Relaxed crystal structures

CuAlO2 (I-42d), relaxed in r2SCAN:
{"group": "I-42d", "cell": {"a": 4.551, "c": 8.438}, "sites": [["Cu", "4a", 0, 0, 0], ["Al", "4b", 0, 0, 0.5], ["O", "8d", 0.3151, 0.25, 0.125]]}
